Relaxed structures from a DFT study of these cases:
- an O vacancy with added N near the interface of amorphous Al2O3 on bixbyite In2O3(001)
- an O vacancy near the interface of amorphous Al2O3 on bixbyite In2O3(001)

They can include metastable forms and reference structures, such as a clean host or a free molecule. Learned potentials proposed many of the starting structures, and made any amorphous part.

A periodic cell (Al44In48NO137, charge +2, net moment 1 μB), relaxed in HSE06:
230
Lattice="10.1571 0 0 0 10.1571 0 0 0 26.5713" pbc="T T T"
O 6.466 4.006 0.172
O 1.969 4.516 0.269
O 3.884 9.497 0.367
In 2.701 7.787 0.944
In 7.887 2.701 1.107
In 0.099 4.974 1.061
In 7.622 7.768 1.143
In 0.232 9.843 1.071
In 5.308 0.582 1.243
In 2.726 2.802 1.236
In 5.369 5.444 1.265
O 9.328 1.248 2.1
O 1.212 6.44 2.144
O 6.324 9.102 2.141
O 4.21 4.058 2.246
O 4.024 6.812 2.346
O 1.734 9.177 2.429
O 8.763 4.142 2.476
O 6.809 6.355 2.531
O 9.091 8.673 2.478
O 3.685 1.351 2.562
O 6.517 1.74 2.63
O 1.402 3.64 2.691
In 7.838 0.131 3.303
In 2.668 5.26 3.296
In 9.994 2.684 3.648
In 0.508 7.773 3.635
In 4.934 2.685 3.747
In 5.537 7.773 3.664
In 2.685 0.165 3.987
In 7.815 5.231 4.04
O 1.359 1.709 4.815
O 6.456 3.688 4.823
O 9.138 6.814 4.795
O 4.041 8.737 4.817
O 8.754 1.279 4.859
O 3.679 4.155 4.913
O 1.763 6.371 4.886
O 6.815 9.203 4.858
O 6.346 6.447 5.239
O 1.291 9.118 5.228
O 4.116 1.343 5.299
O 9.224 4.037 5.253
In 0.148 0.507 6.169
In 2.692 2.735 6.178
In 7.793 2.697 6.189
In 5.239 4.907 6.209
In 0.187 5.596 6.183
In 2.7 7.785 6.218
In 7.794 7.785 6.176
In 5.261 9.973 6.201
O 6.363 1.355 7.195
O 1.293 4.081 7.202
O 4.13 6.44 7.21
O 9.219 9.133 7.175
O 1.684 1.331 7.526
O 6.809 4.113 7.541
O 8.777 6.366 7.543
O 9.108 1.739 7.639
O 6.463 8.748 7.609
O 4.031 3.667 7.688
O 1.381 6.832 7.65
O 3.696 9.201 7.679
In 7.778 0.169 8.384
In 2.707 5.26 8.427
In 5.593 2.706 8.716
In 0.485 2.752 8.706
In 4.972 7.733 8.714
In 9.999 7.794 8.713
In 2.579 0.221 8.998
In 7.813 5.205 9.033
O 6.481 6.698 9.804
O 3.959 1.637 9.873
O 9.13 3.682 9.869
O 1.445 8.791 9.882
O 8.764 9.202 9.913
O 6.791 1.29 9.964
O 1.72 4.151 9.978
O 3.647 6.406 9.995
O 1.222 1.398 10.314
O 6.361 4.004 10.313
O 9.264 6.448 10.3
N 4.667 8.829 10.689
In 7.77 7.701 11.191
In 5.171 0.829 11.346
In 2.635 2.714 11.323
In 7.818 2.722 11.272
In 0.148 4.902 11.295
In 5.243 5.56 11.28
In 0.114 10.026 11.27
In 2.663 7.79 11.363
O 5.705 8.879 11.593
O 4.157 3.973 12.182
O 9.214 1.409 12.389
O 1.195 6.454 12.409
O 8.723 4.157 12.62
O 6.744 6.451 12.608
O 8.952 8.822 12.574
O 1.625 9.216 12.614
O 6.483 1.707 12.691
O 1.339 3.685 12.728
O 3.981 6.787 12.732
O 3.612 1.317 12.819
In 7.783 0.199 13.517
In 2.683 5.25 13.45
In 0.309 7.806 13.786
In 4.884 2.709 13.936
In 9.999 2.795 13.927
In 7.832 5.319 14.145
In 5.362 7.61 14.07
In 2.484 0.088 14.29
O 6.933 8.892 14.701
O 3.739 4.167 14.831
O 8.867 7 14.833
O 4.116 9.057 14.963
O 1.018 1.499 15.08
O 6.676 3.545 15.087
O 8.633 1.127 15.24
O 5.777 1.208 15.218
O 9.283 4.174 15.318
O 6.068 6.066 15.269
O 2.244 6.293 15.338
O 0.962 9.067 15.288
Al 7.203 1.996 15.829
Al 7.951 8.092 15.91
Al 4.718 0.127 16.101
Al 10.097 0.205 16.094
O 3.288 1.156 16.203
Al 6.045 4.69 16.322
Al 3.054 4.852 16.338
O 1.544 3.863 16.409
Al 1.879 2.095 16.732
Al 10.136 4.71 16.747
Al 1.691 7.08 16.843
O 9.088 9.063 16.894
O 4.625 4.045 17.136
O 0.062 6.435 17.178
O 7.024 7.578 17.307
O 7.482 4.842 17.413
O 0.62 1.06 17.535
O 7.257 2.054 17.573
O 5.553 9.87 17.564
O 2.829 5.982 17.744
O 1.443 8.432 17.988
O 9.743 3.888 18.34
Al 7.593 6.321 18.386
Al 9.822 8.176 18.35
O 2.432 2.778 18.455
Al 7.985 3.423 18.474
Al 4.155 3.18 18.604
Al 5.831 8.269 18.576
Al 6.468 0.793 18.732
O 4.114 7.965 18.941
Al 0.754 0.718 19.29
Al 2.578 8.689 19.343
O 4.967 1.764 19.37
Al 1.095 3.591 19.382
O 6.199 6.569 19.368
O 8.889 6.977 19.428
Al 3.365 6.19 19.475
O 6.809 9.385 19.58
O 9.729 9.552 19.586
O 6.901 3.892 19.738
O 4.289 4.535 19.699
O 2.441 0.24 19.751
O 7.688 1.439 20.021
O 0.304 2.195 20.19
O 1.88 4.873 20.283
O 2.107 7.317 20.317
Al 5.953 5.313 20.608
Al 8.226 9.842 20.657
Al 3.935 0.996 20.793
Al 6.509 2.565 20.951
O 4.306 6.279 21.21
Al 8.578 6.796 21.256
O 3.111 2.466 21.523
Al 3.718 4.215 21.461
Al 9.305 2.274 21.615
O 5.547 1.229 21.744
O 7.324 5.685 21.721
Al 1.673 6.163 21.668
O 5.472 3.95 21.82
O 7.902 8.382 21.792
O 3.742 9.506 21.782
O 9.187 0.536 22.012
O 10.061 6.125 22.006
O 7.789 2.954 22.114
Al 4.003 7.728 22.211
O 0.177 3.405 22.53
O 2.526 4.671 22.715
Al 1.849 2.859 22.842
O 2.421 7.349 22.877
O 1.501 0.979 22.953
Al 6.957 4.244 23.103
Al 2.946 0.009 23.218
Al 6.956 8.314 23.346
Al 0.018 0.08 23.408
Al 9.974 4.973 23.415
Al 5.742 1.2 23.494
O 5.24 7.748 23.492
O 0.138 8.581 23.966
O 6.917 10.038 23.986
O 4.12 0.937 24.134
O 6.182 2.741 24.179
O 8.448 4.697 24.174
O 6.146 5.408 24.18
O 7.972 7.412 24.442
O 1.684 3.147 24.617
O 0.887 5.878 24.566
Al 1.781 7.713 24.554
O 2.517 9.363 24.671
O 9.509 1.064 24.785
Al 4.851 6.368 24.905
Al 2.348 4.867 25.155
O 4.13 4.604 25.314
Al 7.515 5.84 25.25
Al 7.944 0.362 25.381
Al 9.473 7.802 25.407
O 3.162 6.832 25.473
Al 0.487 2.258 25.585
Al 5.283 3.283 25.588
Al 3.242 0.488 25.762
O 6.05 6.737 26.303
O 0.9 8.093 26.344
O 8.635 9.167 26.326
O 4.233 2.019 26.446
O 1.605 1.181 26.55
O 6.965 1.173 26.532
O 8.813 6.363 26.545
O 9.606 3.233 26.567

A periodic cell (Al44In48NO137, charge +3, net moment 2 μB), relaxed in HSE06:
230
Lattice="10.1571 0 0 0 10.1571 0 0 0 26.5713" pbc="T T T"
O 6.47 4.006 0.166
O 1.972 4.524 0.27
O 3.881 9.495 0.365
In 2.703 7.785 0.93
In 0.093 4.98 1.036
In 7.887 2.7 1.093
In 7.612 7.767 1.13
In 0.231 9.84 1.057
In 5.309 0.58 1.23
In 2.722 2.799 1.22
In 5.361 5.441 1.25
O 9.326 1.243 2.094
O 1.205 6.435 2.136
O 6.317 9.1 2.142
O 4.207 4.056 2.236
O 4.016 6.812 2.347
O 1.728 9.172 2.429
O 8.765 4.14 2.467
O 6.8 6.353 2.527
O 9.082 8.67 2.473
O 3.683 1.345 2.558
O 6.516 1.737 2.623
O 1.407 3.628 2.686
In 7.833 0.128 3.285
In 2.659 5.256 3.271
In 9.991 2.68 3.624
In 0.498 7.769 3.613
In 4.93 2.677 3.723
In 5.526 7.77 3.651
In 2.678 0.164 3.972
In 7.812 5.228 4.017
O 1.35 1.703 4.807
O 6.453 3.679 4.81
O 9.133 6.811 4.789
O 4.038 8.736 4.834
O 8.747 1.273 4.853
O 3.668 4.145 4.895
O 1.751 6.36 4.877
O 6.81 9.206 4.858
O 9.217 4.033 5.245
O 6.34 6.448 5.236
O 1.282 9.114 5.228
O 4.11 1.34 5.303
In 0.136 0.505 6.149
In 2.681 2.734 6.153
In 7.793 2.692 6.169
In 5.232 4.889 6.161
In 0.176 5.59 6.162
In 2.678 7.779 6.189
In 7.793 7.788 6.151
In 5.264 9.978 6.186
O 6.365 1.35 7.2
O 1.281 4.078 7.197
O 4.104 6.409 7.161
O 9.207 9.138 7.176
O 1.674 1.327 7.514
O 6.804 4.124 7.526
O 8.767 6.373 7.54
O 9.097 1.737 7.639
O 1.377 6.835 7.645
O 6.459 8.743 7.613
O 4.021 3.676 7.672
O 3.721 9.173 7.745
In 7.779 0.167 8.386
In 2.691 5.256 8.401
In 4.98 7.652 8.609
In 5.593 2.727 8.675
In 0.474 2.752 8.686
In 9.991 7.8 8.688
In 2.561 0.23 8.983
In 7.803 5.213 9.018
O 3.931 1.675 9.839
O 6.469 6.765 9.831
O 9.128 3.684 9.858
O 1.445 8.79 9.887
O 8.757 9.188 9.93
O 6.788 1.311 9.967
O 1.724 4.181 9.977
O 3.67 6.494 9.959
O 1.212 1.404 10.308
O 6.361 4.028 10.299
O 9.289 6.427 10.28
N 4.797 8.973 10.929
In 7.863 7.639 11.229
In 5.169 1.042 11.339
In 2.608 2.735 11.318
In 7.837 2.737 11.272
In 0.138 4.875 11.297
In 5.246 5.573 11.29
In 0.117 10.03 11.281
In 2.552 7.698 11.352
O 5.73 8.907 11.755
O 4.153 3.982 12.168
O 9.212 1.404 12.391
O 1.162 6.431 12.425
O 8.719 4.162 12.622
O 6.745 6.451 12.613
O 8.976 8.817 12.592
O 1.655 9.196 12.599
O 6.505 1.753 12.715
O 1.331 3.684 12.732
O 3.964 6.81 12.709
O 3.612 1.347 12.819
In 7.78 0.197 13.533
In 2.676 5.246 13.465
In 0.316 7.794 13.83
In 9.996 2.787 13.944
In 4.879 2.708 13.992
In 5.331 7.582 14.133
In 7.827 5.305 14.167
In 2.486 0.092 14.29
O 6.929 8.873 14.693
O 3.738 4.178 14.833
O 8.858 6.992 14.837
O 4.111 9.059 14.97
O 1.025 1.5 15.078
O 6.672 3.538 15.106
O 8.64 1.129 15.239
O 5.797 1.187 15.211
O 9.278 4.166 15.322
O 6.057 6.04 15.279
O 2.251 6.307 15.337
O 0.965 9.086 15.279
Al 7.211 1.99 15.841
Al 7.952 8.091 15.919
Al 4.722 0.127 16.109
Al 10.101 0.208 16.103
O 3.303 1.178 16.177
O 1.543 3.864 16.396
Al 6.057 4.679 16.357
Al 3.058 4.843 16.352
Al 1.885 2.099 16.738
Al 10.13 4.698 16.758
Al 1.695 7.062 16.865
O 9.093 9.062 16.89
O 4.623 4.03 17.137
O 0.064 6.423 17.17
O 7.023 7.568 17.305
O 7.498 4.834 17.425
O 0.631 1.059 17.535
O 7.257 2.05 17.576
O 5.556 9.865 17.564
O 2.834 5.97 17.749
O 1.444 8.427 17.987
O 9.751 3.877 18.346
O 2.433 2.784 18.449
Al 7.602 6.317 18.395
Al 9.824 8.183 18.361
Al 7.994 3.404 18.499
Al 4.157 3.176 18.617
Al 5.833 8.263 18.584
Al 6.467 0.79 18.739
O 4.114 7.96 18.936
Al 0.758 0.72 19.297
Al 2.581 8.688 19.348
O 4.963 1.755 19.367
Al 1.102 3.59 19.396
O 6.202 6.567 19.369
O 8.896 6.98 19.43
Al 3.369 6.187 19.487
O 6.813 9.383 19.581
O 9.73 9.557 19.585
O 2.444 0.239 19.747
O 6.898 3.893 19.741
O 4.294 4.534 19.703
O 7.691 1.446 20.013
O 0.309 2.195 20.198
O 1.889 4.872 20.291
O 2.106 7.315 20.315
Al 5.956 5.314 20.615
Al 8.228 9.844 20.661
Al 3.939 0.994 20.797
Al 6.515 2.567 20.958
O 4.31 6.281 21.211
Al 8.584 6.797 21.262
O 3.114 2.465 21.522
Al 3.722 4.214 21.468
Al 9.315 2.275 21.628
O 5.553 1.228 21.741
O 7.329 5.686 21.723
Al 1.676 6.163 21.673
O 5.476 3.951 21.825
O 7.905 8.383 21.792
O 3.744 9.505 21.779
O 9.188 0.537 22.012
O 10.065 6.124 22.008
O 7.796 2.955 22.115
Al 4.007 7.729 22.213
O 0.186 3.406 22.538
O 2.535 4.67 22.725
Al 1.857 2.857 22.848
O 2.425 7.35 22.876
O 1.502 0.979 22.951
Al 6.961 4.242 23.106
Al 2.945 0.006 23.215
Al 6.958 8.312 23.345
Al 0.021 0.076 23.407
Al 9.975 4.974 23.418
Al 5.742 1.196 23.493
O 5.241 7.747 23.494
O 0.139 8.576 23.963
O 6.917 10.035 23.983
O 4.12 0.934 24.13
O 6.185 2.738 24.177
O 8.45 4.694 24.176
O 6.146 5.405 24.181
O 7.972 7.409 24.44
O 1.694 3.143 24.623
O 0.888 5.879 24.568
Al 1.781 7.713 24.55
O 2.513 9.363 24.669
O 9.511 1.059 24.783
Al 4.853 6.372 24.901
Al 2.352 4.867 25.152
Al 7.516 5.837 25.247
O 4.134 4.608 25.326
Al 7.944 0.359 25.375
Al 9.473 7.798 25.402
O 3.163 6.835 25.471
Al 0.488 2.253 25.579
Al 5.285 3.284 25.584
Al 3.242 0.486 25.756
O 6.05 6.742 26.302
O 0.898 8.093 26.344
O 8.633 9.163 26.323
O 4.234 2.017 26.443
O 1.604 1.178 26.549
O 6.967 1.167 26.53
O 8.812 6.361 26.543
O 9.609 3.229 26.562

A periodic cell (Al44In48NO137, charge +4, net moment 1 μB), relaxed in HSE06:
230
Lattice="10.1571 0 0 0 10.1571 0 0 0 26.5713" pbc="T T T"
O 9.677 3.201 -0.001
O 6.689 4.097 0.1
O 2.125 4.538 0.16
O 3.899 9.358 0.34
In 0.201 4.95 0.971
In 2.651 7.73 0.969
In 0.232 9.798 1.064
In 7.969 2.705 1.154
In 2.767 2.777 1.166
In 5.337 5.405 1.182
In 7.639 7.723 1.171
In 5.277 0.496 1.283
O 9.335 1.22 2.084
O 1.23 6.404 2.117
O 6.338 9.071 2.148
O 4.267 3.991 2.198
O 4.017 6.76 2.327
O 1.731 9.134 2.431
O 8.837 4.143 2.474
O 6.781 6.302 2.506
O 9.102 8.645 2.476
O 3.69 1.303 2.559
O 6.539 1.705 2.59
O 1.439 3.614 2.601
In 7.854 0.109 3.309
In 2.695 5.215 3.272
In 10.037 2.683 3.63
In 0.515 7.734 3.629
In 4.955 2.643 3.726
In 5.534 7.724 3.656
In 2.688 0.139 3.985
In 7.83 5.208 4.01
O 8.777 1.267 4.842
O 1.376 1.701 4.796
O 6.476 3.654 4.799
O 9.144 6.793 4.783
O 4.052 8.71 4.82
O 3.691 4.118 4.872
O 1.767 6.338 4.86
O 6.822 9.181 4.851
O 9.243 4.019 5.241
O 6.36 6.424 5.226
O 1.297 9.101 5.225
O 4.128 1.319 5.296
In 0.155 0.497 6.156
In 2.706 2.718 6.163
In 7.816 2.682 6.174
In 5.253 4.87 6.161
In 0.189 5.576 6.172
In 2.695 7.762 6.191
In 7.808 7.772 6.157
In 5.28 9.959 6.191
O 6.383 1.34 7.192
O 1.304 4.066 7.194
O 4.122 6.395 7.154
O 9.22 9.129 7.17
O 1.692 1.317 7.506
O 6.825 4.115 7.522
O 8.782 6.363 7.537
O 9.117 1.728 7.635
O 1.39 6.824 7.636
O 6.472 8.731 7.607
O 4.043 3.666 7.659
O 3.733 9.165 7.733
In 7.792 0.161 8.388
In 2.71 5.248 8.405
In 4.99 7.645 8.611
In 0.488 2.749 8.69
In 5.614 2.719 8.677
In 10.007 7.798 8.689
In 2.58 0.227 8.983
In 7.813 5.213 9.022
O 3.944 1.678 9.838
O 6.483 6.767 9.832
O 9.142 3.686 9.861
O 1.46 8.79 9.878
O 8.773 9.189 9.926
O 6.801 1.312 9.965
O 1.736 4.182 9.976
O 3.681 6.491 9.959
O 1.228 1.406 10.301
O 6.371 4.032 10.299
O 9.298 6.429 10.276
N 4.793 8.975 10.911
In 7.875 7.644 11.23
In 5.178 1.046 11.342
In 2.615 2.74 11.322
In 7.85 2.747 11.275
In 0.149 4.884 11.3
In 5.261 5.583 11.297
In 0.129 10.039 11.28
In 2.562 7.709 11.352
O 5.724 8.919 11.741
O 4.162 3.997 12.176
O 9.23 1.421 12.391
O 1.166 6.447 12.424
O 8.73 4.178 12.637
O 6.754 6.466 12.619
O 8.984 8.827 12.59
O 1.666 9.213 12.595
O 6.515 1.767 12.709
O 1.343 3.7 12.738
O 3.969 6.826 12.714
O 3.613 1.369 12.82
In 7.799 0.218 13.52
In 2.675 5.267 13.469
In 0.325 7.811 13.833
In 4.884 2.755 13.964
In 9.994 2.825 13.957
In 5.319 7.616 14.137
In 7.838 5.335 14.18
In 2.468 0.135 14.291
O 6.92 8.906 14.677
O 3.763 4.233 14.846
O 8.867 7.017 14.861
O 4.096 9.103 14.979
O 1.023 1.556 15.105
O 6.677 3.577 15.09
O 5.774 1.246 15.203
O 8.63 1.162 15.236
O 6.056 6.082 15.293
O 2.218 6.338 15.337
O 0.934 9.146 15.256
O 9.295 4.204 15.357
Al 7.202 2.026 15.832
Al 7.938 8.128 15.903
Al 4.702 0.191 16.097
Al 10.085 0.251 16.108
O 3.281 1.217 16.229
Al 6.036 4.696 16.341
O 1.561 3.921 16.449
Al 3.074 4.891 16.359
Al 1.864 2.145 16.773
Al 10.137 4.737 16.804
Al 1.716 7.103 16.869
O 9.072 9.093 16.886
O 4.617 4.058 17.164
O 0.092 6.464 17.239
O 7.001 7.615 17.296
O 7.484 4.858 17.415
O 5.585 9.942 17.528
O 0.589 1.111 17.554
O 7.257 2.102 17.57
O 2.941 6.073 17.732
O 1.417 8.505 17.931
Al 9.793 8.177 18.326
O 9.75 3.933 18.413
Al 7.495 6.331 18.379
O 2.394 2.834 18.517
Al 7.986 3.447 18.511
Al 5.839 8.373 18.515
Al 4.122 3.224 18.643
Al 6.463 0.852 18.723
O 4.129 8.136 18.91
Al 0.71 0.745 19.305
O 6.02 6.542 19.273
Al 2.542 8.75 19.275
O 4.946 1.799 19.372
Al 3.668 6.376 19.401
O 8.782 6.996 19.42
Al 1.079 3.598 19.506
O 6.806 9.425 19.563
O 9.714 9.548 19.592
O 2.401 0.27 19.748
O 6.856 3.942 19.734
O 4.203 4.583 19.743
O 7.668 1.485 19.998
O 2.122 7.277 20.136
O 0.263 2.194 20.247
O 1.815 4.744 20.636
Al 5.886 5.315 20.621
Al 8.208 9.887 20.646
Al 3.906 1.005 20.781
Al 6.487 2.587 20.94
O 4.348 6.376 21.192
Al 8.472 6.826 21.238
O 3.066 2.426 21.535
Al 3.616 4.204 21.522
Al 1.508 6.317 21.481
O 5.537 1.22 21.721
Al 9.31 2.307 21.691
O 5.422 3.949 21.816
O 7.201 5.761 21.755
O 7.876 8.425 21.784
O 3.702 9.502 21.766
O 9.134 0.561 22.035
O 9.955 6.154 21.964
O 7.781 3.026 22.08
Al 3.965 7.753 22.202
O 0.202 3.404 22.636
O 2.335 7.307 22.753
Al 1.887 2.798 22.942
O 1.459 0.927 22.979
Al 6.843 4.23 23.105
O 2.801 4.461 23.083
Al 2.91 10.138 23.208
Al 6.982 8.338 23.339
Al 10.124 0.047 23.41
Al 9.882 4.987 23.399
Al 5.707 1.163 23.461
O 5.237 7.827 23.478
O 0.076 8.54 23.958
O 6.902 10.035 23.999
O 4.101 0.877 24.139
O 6.199 2.695 24.136
O 8.325 4.716 24.142
O 5.92 5.332 24.284
O 0.863 5.819 24.505
O 7.878 7.347 24.463
Al 1.728 7.602 24.491
O 2.542 9.231 24.622
O 1.742 2.991 24.709
O 9.486 1.03 24.803
Al 2.462 4.777 24.949
Al 4.927 6.677 24.869
O 3.199 6.657 25.267
Al 7.905 0.391 25.39
Al 7.436 5.724 25.357
Al 9.405 7.772 25.399
Al 0.506 2.16 25.605
O 4.308 4.351 25.578
Al 5.562 2.987 25.738
Al 3.24 0.366 25.752
O 6.032 6.8 26.319
O 0.893 8.012 26.306
O 8.584 9.175 26.333
O 6.879 1.349 26.428
O 4.28 1.875 26.487
O 8.804 6.334 26.544
O 1.617 1.059 26.56
